Relaxed crystal structures

Zn3TeSe2 (Cc), relaxed in r2SCAN:
{"group": "Cc", "cell": {"a": 7.122, "b": 12.337, "c": 7.12, "beta": 109.43}, "sites": [["Zn", "4a", 0, 0.0825, 0], ["Zn", "4a", 0.0212, 0.2411, 0.5014], ["Zn", "4a", 0.0263, 0.4068, 0.0198], ["Te", "4a", 0.391, 0.0853, 0.1314], ["Se", "4a", 0.3899, 0.2539, 0.6323], ["Se", "4a", 0.391, 0.4172, 0.1317]]}

Zn4Se3S (R3m), relaxed in r2SCAN:
{"group": "R3m", "cell": {"a": 3.957, "c": 38.791}, "sites": [["Zn", "3a", 0, 0, 0], ["Zn", "3a", 0, 0, 0.2482], ["Zn", "3a", 0, 0, 0.4966], ["Zn", "3a", 0, 0, 0.7448], ["Se", "3a", 0, 0, 0.3114], ["Se", "3a", 0, 0, 0.5598], ["Se", "3a", 0, 0, 0.8081], ["S", "3a", 0, 0, 0.0602]]}

Zn8TeSe7 (P-4m2), relaxed in r2SCAN:
{"group": "P-4m2", "cell": {"a": 8.095, "c": 5.718}, "sites": [["Te", "1a", 0, 0, 0], ["Se", "1b", 0.5, 0.5, 0], ["Se", "2g", 0, 0.5, 0.0001], ["Se", "4i", 0.2541, 0.2541, 0.5], ["Zn", "4j", 0.2609, 0, 0.2636], ["Zn", "4k", 0.2519, 0.5, 0.2457]]}
